Relaxed structures: KTiSSe

In KTiSSe, every K atom was replaced by Rb or Cs. Each began in the structure of KTiSSe, and the atoms and the lattice relaxed within its symmetry.

RbTiSSe (Pmm2), held on the lattice of KTiSSe, spin-polarized, relaxed in LDA:
{"group": "Pmm2", "cell": {"a": 3.896, "b": 4.041, "c": 7.154}, "sites": [["Rb", "1d", 0.5, 0.5, 0.52], ["S", "1c", 0.5, 0, 0.8319], ["Se", "1b", 0, 0.5, 0.1793], ["Ti", "1a", 0, 0, 0.9986]]}
